Relaxed structures from a DFT study of Sc on Al's site at the antiphase boundary on (110) in RuAl (Pm-3m)

They can include metastable forms and reference structures, such as a clean host or a free molecule. Learned potentials proposed many of the starting structures, and made any amorphous part.

A guest at one site (Al65Ru66Sc), relaxed in r2SCAN:
132
Lattice="0 8.4377 0 -8.9495 0 0 -1.4916 0.5593 23.3739" pbc="T T T"
Ru -8.94 1.819 0.94
Ru -5.958 1.819 0.941
Ru -2.974 1.819 0.94
Al -7.449 3.929 0.939
Al -4.467 3.929 0.94
Al -1.483 3.929 0.939
Ru -8.942 6.037 0.942
Ru -5.956 6.037 0.943
Ru -2.974 6.037 0.943
Al -7.449 8.147 0.935
Al -4.467 8.148 0.933
Al -1.483 8.148 0.933
Al -7.448 1.828 3.049
Al -4.465 1.829 3.048
Al -1.481 1.828 3.048
Ru -8.939 3.937 3.044
Ru -5.957 3.937 3.044
Ru -2.973 3.937 3.043
Ru -8.94 8.155 3.036
Ru -5.954 8.155 3.037
Ru -2.974 8.155 3.034
Al -7.448 6.047 3.05
Al -4.465 6.045 3.053
Al -1.482 6.046 3.053
Ru -8.941 1.833 5.149
Ru -5.955 1.833 5.149
Ru -2.972 1.836 5.147
Al -7.449 8.161 5.137
Al -4.454 8.159 5.14
Al -1.492 8.158 5.138
Al -7.448 3.941 5.157
Al -4.466 3.942 5.155
Al -1.48 3.943 5.155
Ru -8.936 6.053 5.155
Ru -5.958 6.052 5.155
Ru -2.973 6.05 5.155
Al -7.45 1.841 7.239
Al -4.453 1.836 7.241
Al -1.494 1.836 7.242
Ru -8.967 8.166 7.232
Ru -5.933 8.167 7.231
Ru -8.943 3.939 7.272
Ru -5.954 3.938 7.272
Ru -2.974 3.945 7.27
Al -7.45 6.047 7.259
Al -4.467 6.046 7.253
Al -1.481 6.045 7.252
Ru -2.974 8.154 7.272
Al -7.447 3.969 9.307
Al -4.439 3.979 9.312
Al -1.507 3.978 9.312
Al -4.456 8.191 9.313
Al -1.489 8.192 9.314
Sc -7.446 8.215 9.352
Ru -2.974 1.848 9.475
Ru -8.982 1.909 9.463
Ru -5.911 1.909 9.462
Ru -8.96 6.02 9.492
Ru -5.935 6.02 9.491
Ru -2.971 6.075 9.477
Ru -7.454 2.313 11.561
Ru -4.461 2.345 11.583
Ru -1.498 2.344 11.583
Ru -7.454 6.538 11.626
Ru -4.474 6.562 11.586
Ru -1.484 6.563 11.585
Al -8.945 4.423 11.731
Al -5.963 4.423 11.729
Al -2.978 4.452 11.74
Al -2.98 8.658 11.741
Al -8.967 8.665 11.781
Al -5.939 8.666 11.783
Al -8.941 2.355 13.795
Al -5.964 2.355 13.796
Al -2.978 2.365 13.804
Ru -7.452 4.459 13.777
Ru -4.473 4.467 13.773
Ru -1.484 4.467 13.773
Al -8.954 6.578 13.815
Al -5.951 6.579 13.815
Al -2.978 6.574 13.804
Ru -7.452 8.679 13.794
Ru -4.461 8.688 13.79
Ru -1.494 8.688 13.789
Ru -7.453 2.36 15.893
Ru -4.473 2.357 15.894
Ru -1.485 2.357 15.894
Al -8.948 4.467 15.891
Al -5.959 4.468 15.892
Al -2.978 4.465 15.889
Ru -7.454 6.569 15.9
Ru -4.468 6.575 15.902
Ru -1.491 6.575 15.901
Al -8.944 8.685 15.899
Al -5.963 8.685 15.898
Al -2.978 8.689 15.905
Al -8.945 2.363 17.995
Al -5.963 2.364 17.996
Al -2.979 2.363 17.994
Ru -7.455 4.474 18.004
Ru -4.47 4.473 18.004
Ru -1.49 4.473 18.004
Al -8.946 6.582 17.999
Al -5.963 6.582 18
Al -2.979 6.583 18.003
Ru -7.454 8.693 18.005
Ru -4.473 8.693 18.007
Ru -1.487 8.693 18.007
Ru -7.453 2.372 20.104
Ru -4.47 2.372 20.104
Ru -1.487 2.372 20.104
Al -8.945 4.48 20.108
Al -5.961 4.48 20.108
Al -2.978 4.48 20.108
Ru -7.454 6.589 20.107
Ru -4.471 6.59 20.107
Ru -1.487 6.59 20.108
Al -8.943 8.699 20.108
Al -5.962 8.699 20.108
Al -2.978 8.699 20.108
Al -8.942 2.374 22.21
Al -5.959 2.374 22.21
Al -2.976 2.374 22.209
Ru -7.451 4.484 22.211
Ru -4.468 4.484 22.211
Ru -1.485 4.483 22.211
Al -8.942 6.593 22.213
Al -5.96 6.594 22.211
Al -2.976 6.593 22.212
Ru -7.451 8.703 22.209
Ru -4.468 8.703 22.208
Ru -1.484 8.703 22.208

A guest at one site (Al65Ru66Sc), relaxed in r2SCAN:
132
Lattice="0 8.4377 0 -8.9495 0 0 -1.4916 0.5593 23.3739" pbc="T T T"
Ru -8.942 1.813 0.932
Ru -5.954 1.813 0.932
Ru -2.974 1.813 0.922
Al -7.449 3.922 0.935
Al -4.466 3.925 0.934
Al -1.483 3.925 0.934
Ru -8.939 6.032 0.938
Ru -5.958 6.032 0.939
Ru -2.973 6.032 0.939
Al -7.449 8.144 0.935
Al -4.466 8.141 0.935
Al -1.483 8.141 0.935
Al -7.448 1.816 3.031
Al -4.445 1.816 3.025
Al -1.501 1.816 3.024
Ru -8.939 3.925 3.039
Ru -5.955 3.926 3.04
Ru -2.973 3.927 3.037
Al -7.448 6.034 3.047
Ru -8.939 8.143 3.04
Ru -5.956 8.142 3.04
Ru -2.973 8.141 3.038
Al -4.463 6.035 3.05
Al -1.483 6.035 3.05
Ru -8.984 1.816 5.096
Ru -5.913 1.816 5.095
Al -4.454 3.933 5.15
Al -1.493 3.933 5.149
Ru -8.939 6.036 5.15
Ru -5.957 6.036 5.15
Ru -2.973 1.817 5.164
Al -7.449 3.924 5.153
Ru -2.973 6.036 5.155
Al -7.449 8.14 5.157
Al -4.455 8.133 5.151
Al -1.492 8.133 5.151
Sc -7.449 1.813 7.231
Al -4.472 1.808 7.267
Al -1.477 1.808 7.268
Ru -2.975 3.91 7.283
Ru -8.976 3.974 7.277
Ru -5.923 3.975 7.277
Al -7.449 6.028 7.253
Al -4.438 6.028 7.257
Al -1.51 6.028 7.256
Ru -8.976 8.084 7.283
Ru -5.923 8.084 7.283
Ru -2.974 8.148 7.283
Al -7.448 3.949 9.321
Al -4.456 3.952 9.332
Al -1.49 3.952 9.332
Al -7.448 8.164 9.33
Al -4.455 8.168 9.332
Al -1.49 8.169 9.332
Ru -8.968 1.831 9.532
Ru -5.926 1.831 9.533
Ru -2.973 1.83 9.504
Ru -8.943 6.044 9.483
Ru -5.952 6.044 9.485
Ru -2.972 6.045 9.484
Ru -7.456 2.361 11.606
Ru -4.465 2.366 11.609
Ru -1.497 2.366 11.608
Ru -7.453 6.577 11.58
Ru -4.473 6.579 11.582
Ru -1.486 6.578 11.582
Al -8.945 4.456 11.739
Al -5.962 4.455 11.738
Al -2.98 4.464 11.745
Al -8.946 8.672 11.746
Al -5.962 8.673 11.746
Al -2.979 8.674 11.743
Al -8.945 2.383 13.811
Al -5.961 2.383 13.811
Al -2.977 2.384 13.814
Ru -7.452 4.491 13.777
Ru -4.47 4.493 13.779
Ru -1.486 4.493 13.779
Al -8.943 6.601 13.8
Al -5.962 6.601 13.799
Al -2.978 6.601 13.8
Ru -7.452 8.709 13.779
Ru -4.469 8.708 13.778
Ru -1.486 8.708 13.778
Ru -7.453 2.373 15.899
Ru -4.471 2.374 15.899
Ru -1.487 2.373 15.899
Al -8.945 4.486 15.89
Al -5.962 4.485 15.891
Al -2.978 4.485 15.891
Ru -7.453 6.593 15.894
Ru -4.471 6.593 15.894
Ru -1.488 6.593 15.894
Al -8.945 8.703 15.891
Al -5.961 8.704 15.892
Al -2.978 8.704 15.892
Al -8.945 2.375 17.996
Al -5.962 2.375 17.997
Al -2.979 2.376 17.996
Ru -7.455 4.486 18
Ru -4.471 4.486 18
Ru -1.487 4.486 18
Al -8.945 6.594 17.995
Al -5.962 6.594 17.995
Al -2.979 6.594 17.995
Ru -7.455 8.704 18.001
Ru -4.471 8.704 18.001
Ru -1.488 8.704 18.001
Ru -7.454 2.379 20.101
Ru -4.47 2.379 20.1
Ru -1.486 2.378 20.101
Al -8.944 4.487 20.104
Al -5.961 4.487 20.103
Al -2.977 4.487 20.103
Ru -7.454 6.598 20.103
Ru -4.471 6.597 20.103
Ru -1.487 6.598 20.103
Al -8.944 8.706 20.105
Al -5.961 8.706 20.104
Al -2.978 8.706 20.104
Al -8.942 2.375 22.204
Al -5.962 2.375 22.199
Al -2.974 2.375 22.199
Ru -7.451 4.485 22.206
Ru -4.468 4.485 22.205
Ru -1.485 4.485 22.206
Al -8.943 6.594 22.207
Al -5.96 6.594 22.209
Al -2.976 6.594 22.208
Ru -7.451 8.703 22.206
Ru -4.468 8.703 22.205
Ru -1.485 8.703 22.206

A guest at one site (Al65Ru66Sc), relaxed in r2SCAN:
132
Lattice="0 8.4377 0 -8.9495 0 0 -1.4916 0.5593 23.3739" pbc="T T T"
Ru -8.94 1.813 0.936
Ru -5.958 1.813 0.936
Ru -2.975 1.815 0.93
Al -7.45 3.922 0.934
Al -4.466 3.923 0.936
Al -1.484 3.923 0.936
Ru -8.94 6.03 0.936
Ru -5.958 6.029 0.936
Ru -2.974 6.028 0.93
Al -7.45 8.141 0.923
Al -4.45 8.141 0.911
Al -1.5 8.142 0.911
Al -4.452 1.825 3.041
Al -1.496 1.826 3.041
Ru -8.937 3.924 3.042
Ru -5.959 3.924 3.042
Ru -2.974 3.924 3.042
Al -4.452 6.024 3.041
Al -1.495 6.023 3.041
Ru -8.987 8.143 2.987
Ru -5.91 8.143 2.987
Ru -2.973 8.143 3.048
Al -7.449 1.811 3.055
Al -7.449 6.038 3.054
Ru -2.974 1.804 5.164
Ru -8.983 1.87 5.162
Ru -5.913 1.87 5.162
Al -7.448 3.923 5.166
Al -4.434 3.924 5.166
Al -1.514 3.923 5.165
Ru -8.983 5.982 5.163
Ru -5.914 5.982 5.162
Ru -2.973 6.048 5.164
Sc -7.449 8.143 5.16
Al -4.473 8.142 5.168
Al -1.475 8.142 5.167
Al -7.449 1.811 7.264
Al -4.458 1.813 7.277
Al -1.492 1.814 7.276
Ru -8.94 3.919 7.29
Ru -5.958 3.919 7.289
Ru -2.975 3.918 7.293
Al -7.449 6.025 7.261
Al -4.456 6.021 7.275
Al -1.493 6.021 7.275
Ru -8.974 8.137 7.343
Ru -5.926 8.137 7.343
Ru -2.974 8.138 7.29
Al -7.447 3.952 9.326
Al -4.469 3.952 9.325
Al -1.478 3.953 9.325
Al -7.449 8.173 9.347
Al -4.447 8.173 9.352
Al -1.499 8.173 9.353
Ru -8.938 1.832 9.49
Ru -5.956 1.831 9.491
Ru -2.972 1.835 9.49
Ru -8.938 6.047 9.488
Ru -5.957 6.049 9.489
Ru -2.973 6.042 9.488
Ru -7.454 2.361 11.585
Ru -4.472 2.362 11.585
Ru -1.486 2.362 11.583
Ru -7.454 6.58 11.583
Ru -4.473 6.581 11.585
Ru -1.487 6.582 11.584
Al -8.945 4.457 11.739
Al -5.962 4.456 11.74
Al -2.979 4.457 11.736
Al -8.946 8.678 11.743
Al -5.961 8.677 11.743
Al -2.978 8.678 11.749
Al -8.944 2.384 13.797
Al -5.961 2.384 13.798
Al -2.977 2.383 13.797
Ru -7.452 4.491 13.773
Ru -4.469 4.491 13.773
Ru -1.486 4.491 13.772
Al -8.944 6.601 13.797
Al -5.961 6.602 13.798
Al -2.977 6.602 13.797
Ru -7.451 8.71 13.774
Ru -4.469 8.71 13.777
Ru -1.485 8.711 13.777
Ru -7.453 2.374 15.89
Ru -4.47 2.374 15.89
Ru -1.486 2.374 15.89
Al -8.945 4.486 15.886
Al -5.961 4.485 15.887
Al -2.978 4.485 15.887
Ru -7.454 6.592 15.889
Ru -4.47 6.592 15.89
Ru -1.487 6.592 15.889
Al -8.944 8.704 15.887
Al -5.962 8.704 15.887
Al -2.977 8.704 15.888
Al -8.945 2.375 17.99
Al -5.962 2.375 17.99
Al -2.978 2.375 17.99
Ru -7.455 4.485 17.997
Ru -4.471 4.485 17.998
Ru -1.487 4.485 17.997
Al -8.945 6.595 17.99
Al -5.962 6.593 17.99
Al -2.978 6.594 17.99
Ru -7.454 8.704 17.995
Ru -4.471 8.704 17.995
Ru -1.487 8.704 17.995
Ru -7.454 2.378 20.098
Ru -4.47 2.379 20.097
Ru -1.487 2.378 20.098
Al -8.944 4.486 20.101
Al -5.962 4.486 20.101
Al -2.977 4.486 20.101
Ru -7.454 6.597 20.098
Ru -4.47 6.596 20.097
Ru -1.487 6.597 20.098
Al -8.944 8.705 20.097
Al -5.964 8.705 20.094
Al -2.975 8.705 20.094
Al -8.943 2.373 22.204
Al -5.961 2.376 22.202
Al -2.975 2.375 22.203
Ru -7.453 4.483 22.204
Ru -4.468 4.484 22.203
Ru -1.484 4.483 22.204
Al -8.943 6.594 22.204
Al -5.961 6.592 22.203
Al -2.975 6.592 22.202
Ru -7.45 8.703 22.198
Ru -4.468 8.703 22.188
Ru -1.485 8.703 22.197

A guest at one site (Al65Ru66Sc), relaxed in r2SCAN:
132
Lattice="0 8.4377 0 -8.9495 0 0 -1.4916 0.5593 23.3739" pbc="T T T"
Ru -2.974 1.8 0.946
Ru -8.985 1.866 0.947
Ru -5.911 1.866 0.945
Al -7.449 3.922 0.944
Al -4.434 3.923 0.945
Al -1.515 3.922 0.943
Ru -8.985 5.977 0.947
Ru -5.912 5.977 0.945
Ru -2.973 6.043 0.947
Sc -7.448 8.142 0.946
Al -4.473 8.141 0.944
Al -1.476 8.142 0.942
Al -7.447 1.81 3.059
Al -4.452 1.826 3.075
Al -1.494 1.826 3.075
Ru -8.935 3.924 3.06
Ru -5.959 3.924 3.061
Ru -2.972 3.924 3.062
Al -7.447 6.038 3.06
Al -4.452 6.023 3.075
Al -1.494 6.023 3.076
Ru -8.986 8.143 3.115
Ru -5.909 8.143 3.117
Ru -2.971 8.142 3.056
Ru -8.937 1.819 5.172
Ru -5.958 1.818 5.172
Ru -2.973 1.819 5.179
Al -7.448 3.924 5.176
Al -4.465 3.924 5.172
Al -1.482 3.924 5.172
Ru -8.938 6.034 5.173
Ru -5.958 6.034 5.173
Ru -2.973 6.034 5.179
Al -7.449 8.142 5.186
Al -4.449 8.142 5.198
Al -1.496 8.143 5.197
Al -7.449 1.806 7.267
Al -4.467 1.808 7.267
Al -1.481 1.808 7.268
Ru -8.941 3.918 7.291
Ru -5.957 3.918 7.291
Ru -2.974 3.917 7.29
Al -7.449 6.026 7.266
Al -4.467 6.025 7.268
Al -1.482 6.025 7.268
Ru -8.941 8.137 7.296
Ru -5.957 8.137 7.297
Ru -2.974 8.136 7.305
Al -7.447 3.951 9.325
Al -4.464 3.952 9.324
Al -1.481 3.952 9.324
Al -7.448 8.17 9.329
Al -4.466 8.17 9.333
Al -1.479 8.17 9.333
Ru -8.938 1.829 9.482
Ru -5.955 1.828 9.482
Ru -2.972 1.829 9.482
Ru -8.938 6.047 9.482
Ru -5.956 6.047 9.482
Ru -2.972 6.047 9.483
Ru -7.454 2.363 11.577
Ru -4.471 2.362 11.576
Ru -1.488 2.362 11.576
Ru -7.456 6.581 11.576
Ru -4.472 6.581 11.576
Ru -1.488 6.581 11.577
Al -8.946 4.458 11.732
Al -5.963 4.458 11.732
Al -2.979 4.458 11.732
Al -8.945 8.677 11.731
Al -5.963 8.677 11.731
Al -2.979 8.677 11.732
Al -8.944 2.383 13.79
Al -5.961 2.384 13.79
Al -2.978 2.384 13.79
Ru -7.453 4.491 13.766
Ru -4.47 4.491 13.766
Ru -1.486 4.492 13.766
Al -8.944 6.602 13.79
Al -5.961 6.602 13.79
Al -2.978 6.602 13.79
Ru -7.452 8.711 13.764
Ru -4.469 8.71 13.763
Ru -1.485 8.711 13.764
Ru -7.454 2.374 15.882
Ru -4.471 2.375 15.881
Ru -1.488 2.374 15.882
Al -8.945 4.486 15.879
Al -5.962 4.486 15.881
Al -2.978 4.486 15.881
Ru -7.454 6.593 15.882
Ru -4.471 6.592 15.881
Ru -1.487 6.593 15.882
Al -8.945 8.705 15.877
Al -5.964 8.705 15.873
Al -2.977 8.705 15.873
Al -8.946 2.374 17.983
Al -5.964 2.377 17.983
Al -2.978 2.377 17.982
Ru -7.456 4.486 17.991
Ru -4.471 4.485 17.99
Ru -1.487 4.486 17.991
Al -8.946 6.596 17.984
Al -5.963 6.593 17.982
Al -2.978 6.593 17.983
Ru -7.453 8.705 17.985
Ru -4.472 8.705 17.976
Ru -1.488 8.705 17.984
Ru -7.456 2.381 20.093
Ru -4.47 2.382 20.087
Ru -1.486 2.38 20.092
Al -8.945 4.487 20.097
Al -5.961 4.486 20.098
Al -2.978 4.487 20.098
Ru -7.455 6.595 20.092
Ru -4.471 6.595 20.087
Ru -1.486 6.596 20.092
Al -8.944 8.706 20.084
Al -5.946 8.706 20.073
Al -2.994 8.706 20.073
Ru -7.408 8.703 22.149
Ru -1.528 8.703 22.148
Al -8.943 2.371 22.209
Al -5.948 2.384 22.194
Al -2.988 2.384 22.195
Ru -7.453 4.484 22.203
Ru -4.468 4.484 22.2
Ru -1.483 4.484 22.203
Al -8.944 6.596 22.209
Al -5.947 6.584 22.194
Al -2.989 6.584 22.195
Ru -4.469 8.703 22.205

A guest at one site (Al65Ru66Sc), relaxed in r2SCAN:
132
Lattice="0 8.4377 0 -8.9495 0 0 -1.4916 0.5593 23.3739" pbc="T T T"
Al -7.448 3.92 0.947
Al -7.448 8.145 0.946
Ru -8.984 1.813 1.01
Ru -5.912 1.813 1.011
Ru -2.972 1.812 0.951
Al -4.453 3.933 0.961
Al -1.495 3.933 0.962
Ru -8.937 6.031 0.955
Ru -5.958 6.031 0.956
Ru -2.973 6.031 0.957
Al -4.454 8.132 0.961
Al -1.494 8.132 0.962
Al -7.448 1.815 3.08
Al -4.448 1.815 3.09
Al -1.496 1.815 3.089
Ru -8.937 3.926 3.062
Ru -5.957 3.925 3.062
Ru -2.972 3.926 3.068
Al -7.447 6.033 3.067
Al -4.464 6.034 3.065
Al -1.481 6.034 3.065
Ru -8.936 8.14 3.062
Ru -5.957 8.141 3.062
Ru -2.972 8.14 3.068
Ru -8.941 1.816 5.176
Ru -5.955 1.817 5.176
Ru -2.973 1.816 5.184
Al -7.448 3.922 5.174
Al -4.466 3.925 5.175
Al -1.481 3.925 5.175
Ru -8.937 6.035 5.17
Ru -5.957 6.035 5.17
Ru -2.972 6.035 5.17
Al -7.448 8.144 5.174
Al -4.466 8.141 5.175
Al -1.48 8.141 5.174
Al -7.449 1.807 7.265
Al -4.467 1.807 7.269
Al -1.48 1.807 7.269
Ru -8.94 3.918 7.289
Ru -5.957 3.917 7.289
Ru -2.974 3.918 7.289
Al -7.448 6.026 7.264
Al -4.466 6.025 7.263
Al -1.482 6.026 7.262
Ru -8.94 8.136 7.288
Ru -5.957 8.136 7.289
Ru -2.974 8.136 7.289
Al -7.447 3.952 9.322
Al -4.464 3.952 9.322
Al -1.481 3.952 9.322
Al -7.447 8.17 9.323
Al -4.464 8.17 9.323
Al -1.481 8.17 9.323
Ru -8.938 1.828 9.478
Ru -5.956 1.828 9.478
Ru -2.972 1.828 9.478
Ru -8.938 6.048 9.477
Ru -5.955 6.047 9.477
Ru -2.972 6.047 9.477
Ru -7.455 2.363 11.572
Ru -4.471 2.363 11.571
Ru -1.488 2.363 11.572
Ru -7.456 6.581 11.573
Ru -4.472 6.582 11.572
Ru -1.489 6.581 11.573
Al -8.946 4.458 11.727
Al -5.963 4.458 11.727
Al -2.98 4.459 11.727
Al -8.946 8.677 11.728
Al -5.963 8.676 11.727
Al -2.98 8.677 11.728
Al -8.945 2.384 13.785
Al -5.964 2.384 13.781
Al -2.976 2.384 13.781
Ru -7.453 4.492 13.761
Ru -4.47 4.492 13.761
Ru -1.487 4.492 13.761
Al -8.945 6.603 13.786
Al -5.962 6.603 13.788
Al -2.978 6.603 13.787
Ru -7.453 8.71 13.761
Ru -4.47 8.71 13.761
Ru -1.486 8.711 13.761
Ru -7.453 2.374 15.874
Ru -4.471 2.374 15.866
Ru -1.489 2.374 15.874
Al -8.946 4.484 15.876
Al -5.963 4.487 15.875
Al -2.978 4.487 15.875
Ru -7.456 6.593 15.88
Ru -4.471 6.593 15.88
Ru -1.487 6.593 15.88
Al -8.945 8.707 15.876
Al -5.963 8.703 15.875
Al -2.978 8.704 15.875
Al -8.945 2.376 17.97
Al -5.948 2.376 17.96
Al -2.995 2.376 17.96
Ru -7.457 4.488 17.988
Ru -4.472 4.488 17.982
Ru -1.487 4.487 17.988
Al -8.946 6.595 17.983
Al -5.962 6.594 17.985
Al -2.98 6.595 17.984
Ru -7.456 8.703 17.988
Ru -4.471 8.702 17.981
Ru -1.487 8.704 17.988
Ru -7.41 2.378 20.04
Ru -1.531 2.378 20.039
Ru -4.472 2.379 20.099
Al -8.945 4.483 20.104
Al -5.95 4.496 20.088
Al -2.99 4.496 20.089
Ru -7.456 6.598 20.095
Ru -4.471 6.597 20.093
Ru -1.486 6.597 20.094
Al -8.945 8.708 20.103
Al -5.948 8.696 20.088
Al -2.991 8.696 20.088
Sc -8.942 2.375 22.212
Al -5.967 2.375 22.213
Al -2.968 2.375 22.211
Ru -7.406 4.538 22.211
Ru -4.468 4.471 22.212
Ru -1.53 4.538 22.214
Al -8.942 6.594 22.212
Al -5.928 6.594 22.213
Al -3.007 6.594 22.21
Ru -7.406 8.65 22.21
Ru -1.529 8.65 22.212
Ru -4.467 8.716 22.212
